Relaxed structures from a DFT study of Ti on Si's site next to interstitial C in SiC (P63mc); 4H polytype

They can include metastable forms, forms that only their symmetry keeps from distorting, and reference structures, such as a clean host or a free molecule. Many lattices were held, and may come from another functional. Learned potentials proposed many of the starting structures, and made any amorphous part.

A supercell with the defect (49 C, 47 Si and 1 Ti atoms), relaxed in HSE06:
97
Lattice="9.2337 5.3311 0 -9.2337 5.3311 0 0 5.3311 10.0772" pbc="T T T"
Si -1.53 2.678 0.005
Si -9.226 5.337 0.005
Si 0.003 5.335 0.005
Si 6.171 5.35 0.018
Si -1.511 7.997 0.021
Si 4.619 7.997 0.036
C -1.529 2.671 1.886
C 1.536 2.661 1.88
C -6.174 5.34 1.87
C -3.07 5.34 1.877
C -0.003 5.329 1.893
C 3.071 5.303 1.863
C 6.159 5.321 1.886
C -4.614 7.995 1.866
C -1.535 7.996 1.896
C 1.517 8 1.869
C -0.002 10.662 1.893
C 4.609 7.992 1.963
Si 0.005 1.774 2.527
Si -1.542 4.443 2.527
Si 1.531 4.43 2.52
Si 4.613 4.438 2.514
Si -4.624 4.497 2.506
Si -6.158 7.113 2.513
Si -3.076 7.115 2.522
Si -0.009 7.103 2.529
Si 3.011 7.065 2.499
Si 6.199 7.08 2.517
Si -1.535 9.769 2.529
Si 1.536 9.769 2.519
C 2.879 6.989 4.322
C -1.551 4.437 4.421
C 1.507 4.403 4.409
C 6.311 7.007 4.363
C -6.168 7.128 4.408
C -3.073 7.133 4.412
C -0.046 7.098 4.415
C -4.628 9.771 4.411
C -1.528 9.754 4.419
C 1.537 9.762 4.415
C 4.608 9.964 4.353
C 0.022 12.43 4.416
Ti 4.607 7.995 4.764
Si -0.01 5.326 5.032
Si 3.031 5.305 5.023
Si -3.074 5.358 5.044
Si -7.696 7.987 5.034
Si -4.621 7.997 5.032
Si -1.549 7.999 5.037
Si 1.498 7.967 5.023
Si 7.717 7.989 5.043
Si -3.066 10.636 5.033
Si -0.001 10.66 5.034
Si 3.064 10.689 5.028
C 5.306 8.406 6.589
C 4.169 7.724 6.757
C 0 5.332 6.926
C -3.01 5.456 6.943
C -4.614 7.992 6.928
C -1.546 8.042 6.929
C 1.45 7.986 6.917
C -6.212 10.585 6.922
C 3.089 10.64 6.929
C -3.094 10.678 6.933
C -0.003 10.669 6.926
C -1.407 13.325 6.937
C 1.572 13.3 6.926
Si 1.522 6.211 7.551
Si -1.496 6.298 7.567
Si -6.154 8.843 7.564
Si -3.088 8.89 7.566
Si -0.033 8.909 7.558
Si 2.937 8.874 7.563
Si -4.699 11.428 7.57
Si 1.539 11.541 7.559
Si -1.532 11.564 7.567
Si 4.631 11.556 7.574
Si 0.081 14.217 7.561
Si 6.494 9.087 7.655
C 1.539 6.224 9.444
C 3.076 8.883 9.433
C -4.617 11.545 9.443
C -1.524 6.238 9.461
C -6.148 8.879 9.465
C -3.081 8.885 9.467
C 0.001 8.897 9.451
C 6.199 8.909 9.478
C -1.535 11.559 9.457
C 1.54 11.552 9.451
C 4.622 11.554 9.471
C 0.015 14.227 9.451
Si 4.628 8.001 10.041
Si 1.536 7.994 10.074
Si -6.166 10.663 10.073
Si -3.07 10.666 10.075
Si 3.078 10.656 10.067
Si 1.54 13.329 10.074

A supercell with the defect (49 C, 47 Si and 1 Ti atoms), relaxed in PBEsol:
97
Lattice="9.2337 5.3311 0 -9.2337 5.3311 0 0 5.3311 10.0772" pbc="T T T"
Si -1.529 2.678 0.007
Si -9.226 5.337 0.007
Si 0.003 5.334 0.007
Si 6.17 5.349 0.017
Si -1.513 7.997 0.02
Si 4.618 7.997 0.04
C -1.53 2.671 1.888
C 1.536 2.661 1.881
C -6.176 5.34 1.87
C -3.07 5.339 1.879
C -0.004 5.329 1.895
C 3.071 5.301 1.862
C 6.157 5.318 1.887
C -4.615 7.994 1.867
C -1.536 7.995 1.897
C 1.515 8.001 1.869
C -0.003 10.661 1.895
C 4.607 7.991 1.971
Si 0.005 1.774 2.53
Si -1.543 4.442 2.53
Si 1.53 4.429 2.522
Si 4.612 4.436 2.515
Si -4.626 4.499 2.505
Si -6.159 7.113 2.515
Si -3.077 7.114 2.524
Si -0.009 7.103 2.531
Si 3.007 7.062 2.498
Si 6.198 7.077 2.517
Si -1.536 9.768 2.531
Si 1.535 9.769 2.521
C 2.877 6.987 4.321
C -1.551 4.437 4.423
C 1.507 4.403 4.41
C 6.313 7.002 4.365
C -6.169 7.128 4.409
C -3.073 7.132 4.414
C -0.046 7.099 4.417
C -4.629 9.77 4.412
C -1.529 9.754 4.421
C 1.536 9.762 4.416
C 4.605 9.97 4.355
C 0.019 12.43 4.417
Ti 4.609 7.997 4.722
Si -0.009 5.327 5.034
Si 3.032 5.305 5.026
Si -7.697 7.987 5.037
Si -4.622 7.994 5.034
Si -1.549 7.999 5.04
Si 1.499 7.969 5.025
Si 7.714 7.991 5.047
Si -3.07 10.632 5.038
Si -0.003 10.66 5.035
Si 3.059 10.689 5.033
Si -3.074 5.355 5.05
C 5.326 8.418 6.543
C 4.18 7.728 6.732
C 0 5.332 6.926
C -3.01 5.463 6.944
C -4.613 7.992 6.929
C -1.544 8.043 6.931
C 1.453 7.985 6.917
C -6.212 10.587 6.922
C 3.091 10.64 6.931
C -3.094 10.678 6.935
C -0.002 10.67 6.926
C -1.405 13.32 6.937
C 1.574 13.3 6.928
Si 1.523 6.212 7.551
Si -1.493 6.299 7.57
Si -6.152 8.845 7.566
Si -3.089 8.891 7.569
Si -0.03 8.91 7.56
Si 2.949 8.871 7.557
Si -4.696 11.438 7.565
Si 1.54 11.54 7.56
Si -1.533 11.563 7.568
Si 4.629 11.558 7.576
Si 0.082 14.219 7.563
Si 6.493 9.088 7.653
C 1.538 6.224 9.444
C 3.078 8.881 9.43
C -4.616 11.546 9.442
C -1.524 6.236 9.463
C -6.147 8.88 9.467
C -3.082 8.884 9.47
C 0.002 8.896 9.453
C 6.194 8.906 9.476
C -1.536 11.558 9.458
C 1.539 11.551 9.453
C 4.621 11.555 9.473
C 0.013 14.227 9.452
Si 4.627 8 10.042
Si 1.537 7.994 10.074
Si -6.165 10.665 10.072
Si -3.07 10.665 10.075
Si 3.078 10.653 10.066
Si 1.539 13.329 10.074

A supercell with the defect (49 C, 47 Si and 1 Ti atoms), relaxed in RPBE:
97
Lattice="9.2337 5.3311 0 -9.2337 5.3311 0 0 5.3311 10.0772" pbc="T T T"
Si -1.529 2.678 0.006
Si -9.226 5.337 0.007
Si 0.003 5.335 0.006
Si 6.17 5.349 0.017
Si -1.512 7.997 0.021
Si 4.618 7.997 0.04
C -1.529 2.671 1.886
C 1.536 2.661 1.88
C -6.176 5.34 1.869
C -3.069 5.339 1.878
C -0.004 5.329 1.894
C 3.071 5.301 1.862
C 6.158 5.318 1.886
C -4.615 7.994 1.866
C -1.536 7.995 1.897
C 1.515 8.001 1.869
C -0.003 10.662 1.895
C 4.608 7.991 1.969
Si 0.005 1.774 2.529
Si -1.543 4.442 2.529
Si 1.53 4.429 2.522
Si 4.613 4.437 2.515
Si -4.626 4.5 2.503
Si -6.158 7.113 2.514
Si -3.077 7.114 2.524
Si -0.009 7.103 2.531
Si 3.007 7.062 2.497
Si 6.2 7.078 2.515
Si -1.536 9.768 2.53
Si 1.535 9.77 2.521
C 2.872 6.985 4.32
C -1.552 4.436 4.422
C 1.506 4.403 4.41
C 6.317 7 4.362
C -6.169 7.129 4.409
C -3.074 7.133 4.414
C -0.048 7.098 4.416
C -4.629 9.771 4.412
C -1.528 9.753 4.42
C 1.537 9.761 4.415
C 4.605 9.975 4.351
C 0.02 12.43 4.416
Ti 4.608 7.996 4.73
Si -0.01 5.326 5.033
Si 3.031 5.304 5.025
Si -3.074 5.356 5.049
Si -7.697 7.987 5.037
Si -4.622 7.996 5.033
Si -1.549 7.999 5.04
Si 1.497 7.968 5.025
Si 7.715 7.99 5.046
Si -3.069 10.631 5.037
Si -0.002 10.66 5.035
Si 3.06 10.69 5.032
C 5.325 8.416 6.559
C 4.176 7.727 6.746
C -0.001 5.332 6.926
C -3.011 5.464 6.944
C -4.614 7.992 6.928
C -1.545 8.043 6.931
C 1.451 7.985 6.917
C -6.213 10.585 6.922
C 3.091 10.64 6.931
C -3.094 10.678 6.934
C -0.002 10.67 6.926
C -1.403 13.32 6.937
C 1.574 13.3 6.928
Si 1.522 6.212 7.551
Si -1.493 6.299 7.57
Si -6.152 8.844 7.567
Si -3.09 8.892 7.569
Si -0.031 8.91 7.56
Si 2.945 8.872 7.559
Si -4.697 11.435 7.568
Si 1.54 11.54 7.56
Si -1.533 11.562 7.568
Si 4.629 11.558 7.576
Si 0.082 14.219 7.564
Si 6.497 9.089 7.656
C 1.538 6.224 9.444
C 3.077 8.882 9.431
C -4.616 11.546 9.443
C -1.524 6.237 9.463
C -6.147 8.879 9.467
C -3.082 8.884 9.469
C 0.002 8.897 9.452
C 6.195 8.906 9.478
C -1.536 11.559 9.458
C 1.539 11.551 9.452
C 4.621 11.555 9.473
C 0.013 14.227 9.452
Si 4.627 8 10.042
Si 1.537 7.995 10.074
Si -6.165 10.664 10.071
Si -3.07 10.665 10.075
Si 3.078 10.654 10.066
Si 1.539 13.329 10.074

A supercell with the defect (49 C, 47 Si and 1 Ti atoms), relaxed in r2SCAN:
97
Lattice="9.2337 5.3311 0 -9.2337 5.3311 0 0 5.3311 10.0772" pbc="T T T"
Si -1.528 2.679 0.006
Si -9.224 5.337 0.006
Si 0.005 5.334 0.005
Si 6.172 5.351 0.018
Si -1.511 7.998 0.019
Si 4.619 7.999 0.038
C -1.529 2.669 1.886
C 1.536 2.66 1.88
C -6.175 5.339 1.871
C -3.07 5.339 1.877
C -0.004 5.328 1.892
C 3.071 5.302 1.864
C 6.159 5.319 1.886
C -4.615 7.994 1.865
C -1.535 7.995 1.894
C 1.516 7.998 1.87
C -0.002 10.66 1.893
C 4.609 7.992 1.966
Si 0.007 1.771 2.527
Si -1.544 4.44 2.526
Si 1.53 4.428 2.521
Si 4.613 4.436 2.514
Si -4.625 4.497 2.506
Si -6.159 7.112 2.513
Si -3.077 7.114 2.521
Si -0.011 7.101 2.528
Si 3.011 7.064 2.501
Si 6.199 7.077 2.518
Si -1.535 9.766 2.527
Si 1.535 9.766 2.519
C 2.876 6.988 4.322
C -1.552 4.436 4.421
C 1.506 4.403 4.409
C 6.314 7.005 4.362
C -6.169 7.128 4.408
C -3.074 7.135 4.411
C -0.048 7.098 4.415
C -4.628 9.772 4.411
C -1.528 9.754 4.418
C 1.538 9.761 4.414
C 4.607 9.97 4.353
C 0.022 12.428 4.415
Ti 4.61 7.997 4.755
Si -0.011 5.325 5.033
Si 3.03 5.306 5.022
Si -3.073 5.36 5.044
Si -7.696 7.986 5.035
Si -4.623 7.997 5.033
Si -1.55 8 5.037
Si 1.498 7.967 5.023
Si 7.718 7.989 5.043
Si -3.067 10.636 5.035
Si -0.001 10.658 5.034
Si 3.063 10.689 5.031
C 5.309 8.408 6.585
C 4.17 7.727 6.759
C 0.001 5.333 6.926
C -3.009 5.46 6.942
C -4.615 7.993 6.928
C -1.546 8.043 6.929
C 1.45 7.986 6.917
C -6.212 10.586 6.922
C 3.09 10.64 6.93
C -3.095 10.68 6.933
C -0.002 10.67 6.926
C -1.407 13.325 6.936
C 1.572 13.301 6.927
Si 1.521 6.211 7.551
Si -1.494 6.299 7.568
Si -6.154 8.846 7.564
Si -3.09 8.892 7.567
Si -0.032 8.909 7.558
Si 2.939 8.874 7.562
Si -4.7 11.433 7.568
Si 1.54 11.541 7.559
Si -1.532 11.566 7.567
Si 4.632 11.558 7.575
Si 0.08 14.217 7.562
Si 6.49 9.088 7.652
C 1.539 6.224 9.444
C 3.076 8.883 9.433
C -4.616 11.545 9.443
C -1.522 6.239 9.462
C -6.148 8.879 9.466
C -3.08 8.886 9.468
C 0.002 8.897 9.451
C 6.199 8.911 9.476
C -1.534 11.56 9.457
C 1.541 11.551 9.452
C 4.622 11.555 9.473
C 0.016 14.226 9.451
Si 4.629 8.002 10.04
Si 1.536 7.993 10.075
Si -6.165 10.663 10.074
Si -3.068 10.666 10.075
Si 3.079 10.655 10.07
Si 1.541 13.327 10.075
